Relaxed structures from a DFT study of an O vacancy near the interface of Al2O3 on cation-terminated In0.5Ga0.5As(001)

They can include metastable forms and reference structures, such as a clean host or a free molecule. Learned potentials proposed many of the starting structures, and made any amorphous part.

A reaction's end (Al58As48Ga28H3In28O97, charge +1), relaxed in r2SCAN:
262
Lattice="11.849 0 0 0 11.7451 0 0.4268 0.5867 31.418" pbc="T T T"
In 6.549 5.612 0.039
In 0.491 0.082 0.107
Ga 9.091 3.097 0.083
O 7.915 10.609 0.122
Ga 2.68 3.293 0.241
In 11.446 6.599 0.307
In 6.154 0.06 0.438
Ga 2.94 9.17 0.894
Ga 8.996 9.276 0.853
As 4.393 4.738 1.518
As 7.656 1.807 1.666
As 10.261 4.691 1.653
As 1.705 1.674 1.841
As 7.553 7.474 1.751
As 1.566 7.473 1.855
As 10.563 10.777 1.907
As 4.457 10.644 2.017
In 0.07 3.231 3.13
In 5.941 3.279 3.089
Ga 9.041 0.379 3.241
Ga 3.128 6.088 3.205
Ga 8.906 6.08 3.247
In 6.032 8.977 3.299
In 0.105 9.123 3.346
Ga 3.039 0.362 3.41
As 1.709 4.649 4.648
As 7.66 10.56 4.645
As 4.484 1.819 4.738
As 10.333 1.859 4.725
As 7.54 4.649 4.701
As 4.358 7.61 4.74
As 10.312 7.583 4.692
As 1.711 10.57 4.807
In 0.121 6.148 6.133
In 6.065 0.273 6.154
In 11.917 0.34 6.178
Ga 3.063 3.243 6.178
Ga 8.95 3.259 6.191
In 6.005 6.165 6.183
Ga 3.055 9.106 6.239
Ga 8.984 9.098 6.153
As 10.344 4.719 7.637
As 7.603 7.66 7.64
As 10.331 10.583 7.629
As 1.691 1.789 7.652
As 7.621 1.769 7.655
As 4.408 4.709 7.657
As 1.673 7.63 7.655
As 4.44 10.589 7.654
Ga 3.06 0.315 9.104
Ga 8.988 0.31 9.111
In 11.93 3.249 9.124
In 6.03 3.258 9.113
Ga 3.051 6.178 9.106
Ga 8.994 6.203 9.093
In 6.012 9.12 9.136
In 11.919 9.117 9.102
As 4.433 1.79 10.568
As 10.346 1.771 10.607
As 1.668 4.756 10.578
As 7.63 4.753 10.58
As 4.415 7.621 10.592
As 10.338 7.653 10.598
As 1.667 10.594 10.563
As 7.616 10.603 10.581
In 6.064 0.37 12.049
Ga 3.061 3.286 11.978
Ga 8.997 3.293 12.044
Ga 3.01 9.093 11.993
Ga 8.956 9.124 12.034
In 11.933 0.288 12.087
In 6.06 6.218 12.092
In 11.951 6.216 12.094
As 1.717 1.84 13.441
As 4.412 10.564 13.375
As 7.644 1.862 13.538
As 4.427 4.718 13.491
As 10.286 10.555 13.536
As 10.36 4.743 13.566
As 1.655 7.723 13.594
As 7.627 7.72 13.597
Ga 3.09 0.306 14.774
Ga 3.088 6.205 14.927
Ga 8.997 0.36 14.976
In 5.957 3.24 15.019
In 11.994 3.252 14.986
Ga 9.001 6.218 15.041
In 5.991 9.273 14.977
In 11.774 9.079 15.105
As 1.584 10.776 16.248
As 4.53 1.496 16.363
As 10.48 1.69 16.439
As 1.823 4.704 16.407
As 7.615 4.719 16.448
As 4.445 7.703 16.433
As 7.423 10.902 16.481
As 10.303 7.575 16.749
Ga 2.755 9.094 17.507
Ga 3.085 2.932 17.613
Ga 8.623 9.226 17.714
Ga 9.109 3.202 17.763
In 6.406 6.611 17.751
In 0.445 0.564 18.079
In 0.408 6.105 18.088
O 1.471 7.903 18.21
H 7.457 8.081 18.195
In 6.058 0.604 18.5
O 1.624 2.24 18.629
O 8.118 1.922 18.68
H 9.974 4.136 18.685
O 4.381 3.321 18.902
O 2.591 10.005 19.165
O 8.545 10.239 19.353
O 4.066 0.753 19.568
O 3.515 5.897 19.596
Al 4.828 4.801 19.738
Al 1.174 8.751 19.716
O 0.745 4.787 19.782
O 6.187 5.999 19.759
O 5.569 10.338 19.808
O 11.362 9.412 19.865
O 11.557 11.872 19.983
Al 1.215 3.118 20.085
Al 3.85 10.827 20.127
Al 10.137 10.731 20.169
Al 8.284 1.74 20.405
O 11.909 7.201 20.55
O 6.54 1.393 20.601
Al 4.379 2.243 20.551
Al 7.122 10.011 20.575
O 11.525 2.615 20.816
Al 3.184 6.793 20.99
O 2.36 8.307 20.997
O 9.451 0.577 21.129
O 2.733 3.119 21.122
O 5.387 3.757 21.071
O 8.644 3.282 21.327
Al 0.471 5.693 21.251
O 7.215 8.343 21.299
Al 6.268 6.819 21.355
Al 10.967 8.469 21.429
O 9.576 9.719 21.585
Al 11.447 0.941 21.657
O 3.149 10.672 21.834
Al 10.372 3.403 21.931
Al 6.941 3.8 21.93
O 2.12 5.733 22.047
O 4.616 6.929 22.006
O 7.269 11.111 21.982
O 4.43 1.2 22.11
O 10.988 5.031 22.233
O 1.306 1.04 22.333
Al 6.148 0.779 22.361
O 7.005 5.532 22.361
O 9.885 7.446 22.485
O 0.374 9.097 22.548
Al 2.196 9.263 22.506
Al 2.846 4.135 22.58
Al 8.489 8.569 22.637
Al 2.944 0.467 22.758
Al 9.063 11.293 22.787
O 6.737 2.464 23.029
O 10.95 11.46 22.989
O 10.979 2.322 23.207
O 4.195 4.707 23.544
Al 10.269 6.097 23.544
O 1.475 3.768 23.66
Al 3.829 6.557 23.748
O 2.931 8.111 23.672
Al 1.04 2.039 23.816
O 8.859 1.008 23.858
O 7.599 7.674 23.927
O 8.711 9.885 23.861
Al 11.855 10.252 23.872
Al 7.252 5.985 24.085
O 1.813 10.321 24.145
O 8.953 5.162 24.233
O 2.805 1.363 24.305
O 6.192 12.117 24.257
Al 7.358 1.67 24.451
O 11.757 6.399 24.476
O 5.289 6.718 24.739
Al 1.134 5.134 24.801
Al 10.277 1.606 24.872
Al 2.433 8.971 25.146
O 12.066 1.364 25.2
Al 4.987 4.676 25.211
O 6.766 4.671 25.157
O 2.683 5.839 25.207
Al 8.193 8.888 25.213
O 11.068 9.545 25.28
O 6.364 9.499 25.412
O 9.505 7.525 25.587
Al 8.531 4.076 25.683
O 10.247 3.31 25.767
Al 11.425 7.778 25.776
Al 6.072 11.2 25.78
Al 3.696 1.462 25.852
O 7.857 2.428 25.909
O 4.587 3.042 25.919
Al 5.416 8.106 25.905
O 9.743 12.19 26.248
O 1.023 4.283 26.343
O 1.283 8.268 26.255
O 3.759 8.686 26.256
O 4.564 11.782 26.446
Al 10.29 10.474 26.735
Al 0.735 1.003 26.824
O 8.607 9.647 26.781
O 4.528 5.344 26.911
Al 2.633 5.05 27.043
O 2.388 1.462 27.084
Al 11.398 3.619 27.11
O 11.158 6.523 27.086
Al 9.393 6.598 27.087
O 6.583 7.415 27.086
O 12.099 11.14 27.1
O 8.687 5.005 27.218
O 6.938 12.002 27.154
Al 8.445 1.236 27.326
Al 2.626 8.043 27.643
Al 4.862 3.634 27.715
O 11.54 2.01 27.859
O 1.933 6.396 27.994
Al 7.635 8.778 28.099
O 3.114 3.756 28.206
Al 5.593 6.304 28.158
O 10.849 9.384 28.219
Al 5.443 12.059 28.328
O 4.922 2.041 28.4
O 8.651 2.632 28.447
O 6.238 4.592 28.486
Al 12.124 6.149 28.486
O 8.876 7.405 28.504
O 4.174 7.51 28.471
O 6.067 9.66 28.466
Al 0.392 10.342 28.638
Al 3.089 1.899 28.731
Al 7.973 4.194 28.712
O 11.735 4.44 28.704
O 1.989 9.473 28.718
O 9.266 12.022 28.795
O 3.732 11.851 29.1
Al 10.647 1.281 29.249
Al 10.013 8.428 29.488
Al 5.208 8.53 29.475
O 8.462 9.466 29.556
O 11.455 7.143 29.709
O 6.23 7.095 29.753
Al 3.052 10.444 29.782
Al 8.105 11.136 29.786
O 11.788 11.682 29.755
O 6.544 11.998 29.806
O 1.72 2.068 29.891
Al 0.641 3.477 30.027
O 8.329 4.714 30.419
O 10.886 2.606 30.546
O 4.204 9.361 30.62
H 4.137 3.222 30.681
O 1.5 4.603 31.05
O 10.489 8.802 31.195
O 2.178 10.774 31.265

A reaction's end (Al58As48Ga28H3In28O97, charge +1), relaxed in r2SCAN:
262
Lattice="11.849 0 0 0 11.7451 0 0.4268 0.5867 31.418" pbc="T T T"
In 6.555 5.607 0.035
In 0.478 0.081 0.086
Ga 9.11 3.1 0.103
O 7.928 10.603 0.117
Ga 2.688 3.293 0.238
In 11.455 6.592 0.302
In 6.167 0.053 0.438
Ga 2.934 9.167 0.876
Ga 9.009 9.27 0.855
As 4.396 4.739 1.51
As 7.661 1.805 1.665
As 10.269 4.695 1.66
As 7.556 7.472 1.743
As 1.697 1.669 1.824
As 1.568 7.473 1.848
As 10.568 10.777 1.904
As 4.453 10.64 2
In 0.072 3.224 3.131
In 5.94 3.278 3.084
Ga 9.04 0.374 3.24
Ga 3.128 6.088 3.2
Ga 8.905 6.081 3.246
In 6.026 8.975 3.289
In 0.105 9.12 3.343
Ga 3.033 0.36 3.394
As 1.706 4.651 4.641
As 7.652 10.558 4.636
As 4.475 1.819 4.722
As 10.327 1.858 4.721
As 7.535 4.65 4.694
As 4.355 7.612 4.733
As 10.308 7.584 4.684
As 1.708 10.572 4.798
In 6.054 0.276 6.14
In 0.114 6.149 6.127
Ga 8.976 9.097 6.145
In 11.911 0.337 6.174
Ga 3.058 3.242 6.168
Ga 8.941 3.258 6.187
In 5.999 6.166 6.179
Ga 3.048 9.109 6.233
As 1.683 1.792 7.641
As 7.604 1.771 7.645
As 4.398 4.71 7.647
As 10.332 4.722 7.626
As 1.662 7.637 7.645
As 7.596 7.663 7.633
As 4.429 10.598 7.642
As 10.318 10.583 7.618
Ga 3.046 0.319 9.098
Ga 8.97 0.308 9.098
In 6.015 3.26 9.11
In 11.919 3.253 9.112
Ga 3.039 6.182 9.092
Ga 8.982 6.203 9.09
In 6.004 9.133 9.12
In 11.902 9.118 9.096
As 4.412 1.796 10.565
As 10.326 1.775 10.582
As 1.649 4.767 10.562
As 7.614 4.755 10.575
As 4.403 7.635 10.563
As 10.325 7.653 10.594
As 1.644 10.603 10.552
As 7.605 10.605 10.579
In 6.051 0.378 12.041
Ga 3.036 3.301 11.967
Ga 8.988 3.29 12.033
Ga 2.986 9.09 11.969
Ga 8.937 9.115 12.037
In 11.9 0.298 12.071
In 6.05 6.248 12.072
In 11.938 6.219 12.097
As 4.387 10.562 13.34
As 1.655 1.878 13.426
As 7.632 1.868 13.531
As 4.387 4.77 13.453
As 10.279 10.548 13.527
As 10.34 4.74 13.559
As 1.652 7.723 13.586
As 7.626 7.706 13.606
Ga 3.026 0.305 14.69
In 5.99 3.367 14.943
In 5.916 9.22 14.946
Ga 8.975 0.338 14.96
In 11.967 3.293 15.025
Ga 3.074 6.221 14.962
Ga 8.995 6.183 15.077
In 11.767 9.061 15.097
As 4.44 1.642 16.17
As 1.575 10.784 16.213
As 10.411 1.708 16.446
As 7.426 10.806 16.429
As 1.758 4.773 16.475
As 7.532 4.787 16.52
As 4.497 7.63 16.481
As 10.301 7.586 16.746
Ga 2.837 9.114 17.408
Ga 3.061 2.987 17.584
Ga 8.97 3.188 17.747
Ga 8.404 9.011 17.755
In 6.695 6.954 17.88
In 0.401 0.578 18.018
In 6.063 0.777 18.055
In 0.375 6.22 18.211
O 1.512 7.994 18.175
O 1.693 2.146 18.631
O 7.944 1.857 18.683
H 9.806 3.98 18.814
O 4.42 3.286 18.855
O 2.688 10.094 19.101
O 8.529 10.167 19.361
O 4.419 0.689 19.528
Al 4.833 4.806 19.641
O 3.518 5.902 19.553
Al 1.326 8.965 19.608
O 6.209 5.979 19.742
O 0.793 4.687 19.762
O 11.465 9.375 19.882
O 11.55 11.822 19.943
O 5.53 10.003 19.953
Al 1.259 3.032 20.077
Al 10.158 10.652 20.146
Al 3.978 10.792 20.124
Al 8.295 1.724 20.412
H 7.933 7.883 20.429
Al 4.495 2.223 20.533
O 11.79 7.016 20.464
Al 7.123 10.088 20.542
O 11.555 2.54 20.807
O 6.611 1.725 20.915
O 2.311 8.291 20.943
Al 3.173 6.784 20.952
O 9.438 0.507 21.099
O 2.765 3.032 21.109
O 5.291 3.841 21.082
Al 0.496 5.585 21.221
O 7.372 8.159 21.182
O 8.703 3.229 21.355
Al 6.206 6.609 21.386
Al 11.057 8.368 21.375
O 9.609 9.595 21.537
Al 11.477 0.876 21.629
O 3.15 10.645 21.794
Al 10.408 3.333 21.928
Al 6.896 3.605 21.878
O 2.144 5.694 22.011
O 4.601 6.92 21.999
O 7.255 11.131 21.963
O 4.442 1.147 22.096
O 1.314 0.974 22.333
O 11.049 4.938 22.253
O 7.024 5.396 22.36
Al 6.155 0.836 22.474
Al 2.905 4.093 22.537
O 9.97 7.369 22.491
O 0.387 9.029 22.549
Al 2.201 9.237 22.477
Al 8.65 8.524 22.684
Al 9.054 11.316 22.79
Al 2.955 12.164 22.75
O 10.934 11.402 22.952
O 11.014 2.262 23.206
O 6.651 2.552 23.249
Al 10.339 6.007 23.53
O 1.525 3.73 23.637
O 4.206 4.694 23.557
O 2.929 8.087 23.645
Al 1.067 2.004 23.804
Al 3.819 6.529 23.762
O 7.615 7.643 23.84
O 8.724 9.875 23.845
Al 11.856 10.208 23.849
O 8.847 1.029 23.857
Al 7.333 5.924 24.047
O 1.816 10.303 24.11
O 9.004 5.129 24.236
O 2.832 1.325 24.296
O 6.236 12.081 24.293
Al 7.362 1.671 24.549
O 11.786 6.357 24.485
O 5.286 6.71 24.731
Al 1.171 5.09 24.785
Al 10.305 1.594 24.869
Al 2.437 8.954 25.12
O 12.092 1.334 25.195
Al 5.041 4.659 25.2
O 6.822 4.708 25.211
O 2.691 5.837 25.208
Al 8.181 8.865 25.208
O 11.066 9.518 25.263
O 6.374 9.46 25.392
O 9.482 7.507 25.581
O 10.274 3.289 25.749
Al 8.563 4.067 25.7
Al 3.716 1.444 25.848
Al 11.436 7.753 25.761
Al 6.085 11.156 25.806
O 4.631 3.018 25.91
Al 5.412 8.075 25.905
O 7.878 2.431 25.994
O 1.289 8.258 26.232
O 3.761 8.687 26.233
O 9.748 12.172 26.229
O 1.049 4.256 26.333
O 4.577 11.759 26.448
Al 10.297 10.457 26.731
Al 0.75 0.987 26.826
O 8.606 9.638 26.767
O 4.555 5.324 26.902
Al 2.655 5.042 27.037
O 2.405 1.45 27.077
Al 11.42 3.607 27.1
O 11.165 6.524 27.079
Al 9.4 6.586 27.088
O 6.602 7.4 27.076
O 12.102 11.123 27.091
O 8.751 4.969 27.242
O 6.952 11.987 27.155
Al 8.47 1.207 27.344
Al 2.627 8.04 27.624
Al 4.891 3.614 27.702
O 11.548 2 27.846
O 1.941 6.39 27.981
Al 5.621 6.278 28.146
Al 7.64 8.762 28.093
O 3.141 3.746 28.194
O 10.846 9.377 28.219
Al 5.45 12.042 28.334
O 4.94 2.025 28.397
O 4.187 7.499 28.432
O 6.067 9.647 28.444
O 8.763 2.595 28.501
O 6.285 4.56 28.464
Al 12.133 6.144 28.479
O 8.88 7.393 28.5
Al 12.229 10.35 28.645
Al 3.104 1.895 28.727
Al 8.023 4.158 28.726
O 11.753 4.432 28.69
O 1.983 9.469 28.702
O 9.272 11.975 28.773
O 3.74 11.841 29.096
Al 10.6 1.322 29.233
Al 10.016 8.415 29.488
Al 5.205 8.515 29.454
O 8.454 9.442 29.557
O 6.228 7.077 29.74
O 11.456 7.129 29.703
O 11.765 11.705 29.739
Al 3.049 10.434 29.766
Al 8.111 11.113 29.787
O 6.555 11.983 29.803
O 1.732 2.068 29.879
Al 0.654 3.475 30.023
O 8.345 4.702 30.425
O 10.9 2.615 30.553
O 4.198 9.345 30.598
H 4.144 3.218 30.677
O 1.513 4.608 31.036
O 10.499 8.799 31.189
O 2.168 10.767 31.244

A reaction's end (Al58As48Ga28H3In28O97, charge +1), relaxed in HSE06:
262
Lattice="11.849 0 0 0 11.7451 0 0.4268 0.5867 31.418" pbc="T T T"
In 6.521 5.612 0.047
In 0.5 0.071 0.115
Ga 9.073 3.097 0.072
O 7.892 10.594 0.117
Ga 2.672 3.284 0.236
In 11.425 6.598 0.308
In 6.15 0.045 0.444
Ga 8.976 9.264 0.842
Ga 2.937 9.162 0.877
As 4.394 4.719 1.526
As 7.647 1.797 1.665
As 10.257 4.682 1.651
As 1.697 1.669 1.843
As 1.553 7.471 1.848
As 7.54 7.46 1.759
As 10.557 10.76 1.897
As 4.457 10.628 2.019
In 0.063 3.224 3.13
In 5.944 3.267 3.095
Ga 9.04 0.371 3.236
Ga 3.121 6.083 3.199
Ga 8.906 6.072 3.25
In 6.028 8.968 3.306
In 0.1 9.117 3.344
Ga 3.038 0.352 3.408
As 1.7 4.643 4.645
As 7.655 10.553 4.645
As 4.486 1.81 4.738
As 10.335 1.848 4.724
As 7.536 4.641 4.703
As 4.358 7.599 4.74
As 10.316 7.576 4.693
As 1.703 10.563 4.805
In 0.121 6.142 6.133
In 6.064 0.266 6.154
In 11.917 0.333 6.178
Ga 3.061 3.237 6.176
Ga 8.95 3.25 6.193
In 6.003 6.157 6.183
Ga 3.052 9.098 6.238
Ga 8.984 9.092 6.153
As 10.349 4.712 7.636
As 7.599 7.653 7.639
As 10.335 10.578 7.63
As 1.686 1.782 7.652
As 7.616 1.762 7.656
As 4.411 4.703 7.657
As 1.668 7.623 7.656
As 4.443 10.582 7.652
Ga 3.06 0.309 9.103
Ga 8.989 0.303 9.112
In 11.932 3.244 9.124
In 6.03 3.252 9.112
Ga 3.053 6.173 9.108
Ga 8.994 6.196 9.093
In 6.013 9.114 9.133
In 11.921 9.113 9.102
As 4.437 1.784 10.567
As 10.353 1.766 10.607
As 1.665 4.75 10.58
As 7.626 4.745 10.58
As 4.422 7.619 10.593
As 10.343 7.65 10.596
As 1.665 10.588 10.564
As 7.612 10.597 10.581
In 6.063 0.364 12.047
Ga 3.062 3.278 11.979
Ga 8.999 3.286 12.043
Ga 3.014 9.09 11.997
Ga 8.958 9.119 12.035
In 11.937 0.286 12.087
In 6.064 6.215 12.09
In 11.955 6.216 12.091
As 1.717 1.831 13.448
As 4.416 10.564 13.383
As 7.64 1.853 13.537
As 4.434 4.714 13.487
As 10.292 10.554 13.536
As 10.364 4.743 13.558
As 1.655 7.72 13.595
As 7.625 7.716 13.597
Ga 3.092 0.301 14.793
Ga 3.096 6.201 14.925
Ga 8.995 0.351 14.979
In 5.96 3.238 15.012
In 11.993 3.254 14.973
Ga 9.005 6.216 15.04
In 5.993 9.27 14.976
In 11.782 9.084 15.101
As 1.577 10.776 16.268
As 4.545 1.501 16.372
As 10.476 1.705 16.428
As 1.825 4.693 16.399
As 7.608 4.721 16.442
As 4.451 7.702 16.432
As 7.42 10.891 16.489
As 10.317 7.571 16.742
Ga 2.757 9.086 17.52
Ga 3.088 2.928 17.625
Ga 8.632 9.212 17.714
Ga 9.092 3.201 17.767
In 6.402 6.604 17.754
In 0.423 0.591 18.067
In 0.424 6.101 18.072
O 1.471 7.898 18.224
H 7.465 8.057 18.207
In 6.059 0.593 18.504
O 1.621 2.244 18.634
O 8.12 1.91 18.684
H 9.953 4.143 18.69
O 4.374 3.322 18.917
O 2.617 9.986 19.176
O 8.559 10.222 19.352
O 4.077 0.75 19.571
O 3.512 5.891 19.613
Al 1.178 8.74 19.731
O 0.732 4.789 19.777
Al 4.821 4.798 19.757
O 6.177 5.997 19.759
O 5.585 10.347 19.813
O 11.379 9.417 19.89
O 11.542 11.88 19.962
Al 1.219 3.124 20.089
Al 3.862 10.826 20.135
Al 10.143 10.725 20.175
Al 8.285 1.731 20.407
O 6.542 1.386 20.596
Al 4.385 2.239 20.555
O 11.908 7.203 20.559
Al 7.136 10.007 20.579
O 11.532 2.614 20.821
Al 3.18 6.788 21.004
O 2.362 8.303 21.007
O 9.454 0.572 21.129
O 2.734 3.122 21.13
O 5.396 3.749 21.075
Al 0.463 5.691 21.248
O 8.651 3.276 21.322
O 7.211 8.337 21.303
Al 6.266 6.812 21.356
Al 10.973 8.468 21.439
Al 11.449 0.936 21.648
O 9.572 9.709 21.583
O 3.149 10.675 21.837
Al 10.376 3.397 21.93
Al 6.949 3.792 21.927
O 2.108 5.728 22.048
O 4.617 6.922 22.009
O 7.279 11.11 21.981
O 4.437 1.193 22.111
O 10.984 5.027 22.233
O 1.305 1.04 22.331
Al 6.156 0.775 22.357
O 7.01 5.525 22.358
O 9.885 7.442 22.486
Al 2.198 9.265 22.509
Al 2.839 4.139 22.586
Al 8.487 8.561 22.638
O 0.378 9.086 22.558
Al 2.945 0.471 22.756
Al 9.073 11.283 22.783
O 6.758 2.448 23.018
O 10.961 11.446 22.968
O 10.978 2.321 23.209
O 4.187 4.715 23.547
Al 10.268 6.096 23.546
O 1.472 3.767 23.666
O 2.935 8.108 23.668
Al 1.031 2.039 23.81
Al 3.83 6.558 23.752
O 8.879 0.989 23.862
O 7.597 7.67 23.93
O 8.715 9.875 23.855
Al 11.86 10.248 23.868
Al 7.261 5.978 24.081
O 1.815 10.314 24.14
O 8.954 5.163 24.238
O 2.801 1.364 24.303
O 6.207 12.114 24.258
Al 7.379 1.657 24.439
O 11.752 6.397 24.479
O 5.282 6.721 24.747
Al 1.133 5.137 24.8
Al 10.272 1.618 24.888
Al 2.431 8.963 25.139
O 12.061 1.372 25.199
Al 4.984 4.694 25.214
O 6.763 4.675 25.153
O 2.68 5.84 25.205
Al 8.195 8.889 25.212
O 11.073 9.55 25.28
O 6.367 9.507 25.421
O 9.507 7.53 25.585
Al 8.531 4.081 25.692
O 10.25 3.321 25.778
Al 11.423 7.781 25.774
Al 6.078 11.21 25.788
Al 3.693 1.479 25.852
O 7.876 2.426 25.884
O 4.575 3.063 25.922
Al 5.417 8.112 25.909
O 1.283 8.27 26.248
O 3.757 8.694 26.247
O 1.019 4.298 26.345
O 9.745 12.2 26.264
O 4.577 11.812 26.446
Al 10.296 10.48 26.73
Al 0.732 1.016 26.821
O 8.616 9.653 26.772
O 4.519 5.359 26.912
Al 2.628 5.062 27.039
O 2.385 1.47 27.08
Al 11.402 3.631 27.115
O 11.154 6.535 27.089
Al 9.39 6.61 27.088
O 6.582 7.424 27.09
O 12.098 11.155 27.098
O 8.676 5.023 27.218
O 6.941 12.015 27.163
Al 8.446 1.254 27.333
Al 2.628 8.053 27.634
Al 4.847 3.654 27.712
O 11.543 2.022 27.862
O 1.934 6.41 27.991
Al 7.645 8.793 28.094
O 3.103 3.77 28.202
Al 5.587 6.318 28.158
O 10.858 9.397 28.216
Al 5.445 12.097 28.329
O 4.911 2.066 28.403
O 8.602 2.657 28.429
O 6.22 4.612 28.484
Al 12.126 6.16 28.484
O 8.878 7.42 28.503
O 4.175 7.527 28.459
O 6.085 9.66 28.476
Al 0.401 10.352 28.628
Al 3.083 1.915 28.727
Al 7.949 4.214 28.712
O 11.738 4.452 28.704
O 1.997 9.491 28.704
O 9.264 12.062 28.817
O 3.738 11.866 29.091
Al 10.674 1.275 29.256
Al 10.019 8.44 29.479
Al 5.212 8.536 29.467
O 8.482 9.49 29.536
O 11.468 7.156 29.707
O 6.21 7.093 29.764
Al 3.062 10.457 29.767
Al 8.097 11.151 29.779
O 11.803 11.681 29.757
O 6.538 12.018 29.811
O 1.713 2.071 29.888
Al 0.637 3.478 30.026
O 8.302 4.719 30.425
O 10.874 2.615 30.535
O 4.203 9.367 30.605
H 4.134 3.213 30.676
O 1.495 4.592 31.054
O 10.468 8.783 31.196
O 2.192 10.782 31.252
